Relaxed surfaces of FeNiB (Fmmm)

Miller indices refer to the conventional cell with roughly a = 7.1 Å, b = 7.1 Å, c = 4.2 Å. A slab's termination, or an adsorbate's site, needn't be the most stable one. Unless it was free, the lattice is the bulk crystal's, which may come from another functional.

A (311) slab (8 B, 8 Fe and 8 Ni atoms, net moment 18.7 μB), relaxed in RPBE:
24
Lattice="4.2104 0 0 -1.0025 6.5472 0 0 0 21.1055" pbc="T T F"
B 2.069 0.956 7.271
Ni 3.217 4.307 7.413
Fe -0.02 0.551 7.475
Fe 1.028 2.814 7.558
B 3.089 2.307 7.703
Ni 1.1 5.551 7.876
B 0.1 4.127 9.128
Ni 2.101 0.993 9.321
Fe 2.144 3.697 9.529
Fe 3.198 5.915 9.541
Ni -0.008 2.103 9.822
B 1.058 5.521 10.011
B 3.219 0.635 11.095
Ni 0.075 4.053 11.284
Fe 1.079 0.241 11.565
Fe 2.133 2.459 11.577
Ni 2.176 5.163 11.784
B -0.033 2.029 11.977
Ni 3.177 0.605 13.23
B 1.189 3.849 13.403
Fe 3.249 3.342 13.547
Fe 0.086 5.605 13.631
Ni 1.06 1.849 13.693
B 2.208 5.2 13.834

A (311) slab with H added as an adsorbate (16 B, 16 Fe, 1 H and 16 Ni atoms, net moment 37.4 μB), relaxed in RPBE with the first 24 atoms held:
49
Lattice="3.2079 6.5472 0 -5.2128 6.5472 0 0 0 21.1055" pbc="T T F"
B -3.143 7.503 6.021
B 1.067 7.503 6.021
Fe -0.02 0.551 6.225
Ni -0.993 4.307 6.163
Fe -1.022 7.099 6.225
Ni -1.996 10.854 6.163
Fe 1.028 2.814 6.308
Fe 0.026 9.361 6.308
B -1.122 2.307 6.453
B -2.124 8.854 6.453
Ni -3.111 5.551 6.626
Ni 1.1 5.551 6.626
B 0.1 4.127 7.878
B -0.903 10.675 7.878
Ni -3.112 7.54 8.071
Ni 1.099 7.54 8.071
Fe -2.066 3.697 8.279
Fe -1.012 5.915 8.291
Fe -3.068 10.245 8.279
Fe -2.015 12.462 8.291
Ni -0.008 2.103 8.572
Ni -1.01 8.65 8.572
B -3.152 5.521 8.761
B 1.058 5.521 8.761
B -1.993 7.174 9.843
B 2.221 7.184 9.848
Ni -0.929 10.596 10.033
Ni 0.082 4.043 10.051
Fe -4.134 6.789 10.314
Fe 0.075 6.783 10.311
Fe -3.077 9 10.325
Fe 1.127 9 10.315
Ni -2.031 5.155 10.528
Ni 2.179 5.183 10.539
B -0.029 2.023 10.728
B -1.028 8.564 10.74
Ni -2.024 7.139 11.983
Ni 2.177 7.137 12.035
B -3.032 3.84 12.087
B 1.175 3.821 12.127
Fe -0.982 3.301 12.324
Fe -1.97 9.869 12.295
Fe -4.124 5.588 12.379
Fe 0.079 5.574 12.382
Ni -4.136 8.372 12.445
Ni 0.068 8.398 12.485
B -2.005 5.178 12.571
B 2.204 5.16 12.58
H 1.669 8.287 13.162

A (311) slab with OH added as an adsorbate (16 B, 16 Fe, 1 H, 16 Ni and 1 O atoms, net moment 37.2 μB), relaxed in RPBE with the first 24 atoms held:
50
Lattice="3.2079 6.5472 0 -5.2128 6.5472 0 0 0 21.1055" pbc="T T F"
B -3.143 7.503 6.021
B 1.067 7.503 6.021
Fe -0.02 0.551 6.225
Ni -0.993 4.307 6.163
Fe -1.022 7.099 6.225
Ni -1.996 10.854 6.163
Fe 1.028 2.814 6.308
Fe 0.026 9.361 6.308
B -1.122 2.307 6.453
B -2.124 8.854 6.453
Ni -3.111 5.551 6.626
Ni 1.1 5.551 6.626
B 0.1 4.127 7.878
B -0.903 10.675 7.878
Ni -3.112 7.54 8.071
Ni 1.099 7.54 8.071
Fe -2.066 3.697 8.279
Fe -1.012 5.915 8.291
Fe -3.068 10.245 8.279
Fe -2.015 12.462 8.291
Ni -0.008 2.103 8.572
Ni -1.01 8.65 8.572
B -3.152 5.521 8.761
B 1.058 5.521 8.761
B -2.003 7.163 9.833
B 2.215 7.172 9.843
Ni 0.063 4.057 10.023
Ni -0.923 10.612 10.038
Fe -4.135 6.78 10.32
Fe 0.071 6.792 10.301
Fe -3.08 8.998 10.312
Fe 1.136 8.998 10.315
Ni 2.166 5.157 10.53
Ni -2.045 5.163 10.616
B -0.035 2.016 10.715
B -1.014 8.597 10.719
B -3.013 3.794 11.94
Ni -2.011 7.182 11.932
Ni 2.171 7.13 11.986
B 1.176 3.819 12.158
Fe -0.954 3.304 12.283
Fe 0.075 5.574 12.32
Fe -1.985 9.853 12.293
Fe -4.169 5.566 12.401
Ni -4.158 8.37 12.43
Ni 0.065 8.368 12.443
B 2.178 5.176 12.583
B -2.007 5.117 12.86
O -2.626 5.367 14.149
H -2.336 6.224 14.512

A (311) slab with OH added as an adsorbate (16 B, 16 Fe, 1 H, 16 Ni and 1 O atoms, net moment 37.3 μB), relaxed in RPBE with the first 24 atoms held:
50
Lattice="3.2079 6.5472 0 -5.2128 6.5472 0 0 0 21.1055" pbc="T T F"
B -3.143 7.503 6.021
B 1.067 7.503 6.021
Fe -0.02 0.551 6.225
Ni -0.993 4.307 6.163
Fe -1.022 7.099 6.225
Ni -1.996 10.854 6.163
Fe 1.028 2.814 6.308
Fe 0.026 9.361 6.308
B -1.122 2.307 6.453
B -2.124 8.854 6.453
Ni -3.111 5.551 6.626
Ni 1.1 5.551 6.626
B 0.1 4.127 7.878
B -0.903 10.675 7.878
Ni -3.112 7.54 8.071
Ni 1.099 7.54 8.071
Fe -2.066 3.697 8.279
Fe -1.012 5.915 8.291
Fe -3.068 10.245 8.279
Fe -2.015 12.462 8.291
Ni -0.008 2.103 8.572
Ni -1.01 8.65 8.572
B -3.152 5.521 8.761
B 1.058 5.521 8.761
B -1.995 7.187 9.831
B 2.228 7.182 9.832
Ni 0.066 4.052 10.026
Ni -0.924 10.607 10.035
Fe 0.075 6.796 10.304
Fe 1.138 9.009 10.313
Fe -4.13 6.76 10.357
Fe -3.1 8.997 10.362
Ni -2.031 5.158 10.523
Ni 2.173 5.154 10.513
B -1.038 8.596 10.708
B -0.005 2.036 10.757
Ni -1.997 7.159 11.935
Ni 2.13 7.152 11.927
B 1.181 3.802 12.043
B -3.046 3.896 12.13
Fe -0.992 3.347 12.286
Fe 0.093 5.577 12.345
Fe -1.949 9.921 12.295
Ni 0.055 8.428 12.425
B -1.975 5.204 12.558
B 2.173 5.172 12.551
Fe -4.12 5.677 12.616
Ni -4.166 8.367 12.561
O -4.205 7.063 14.038
H 0.129 0.509 14.457
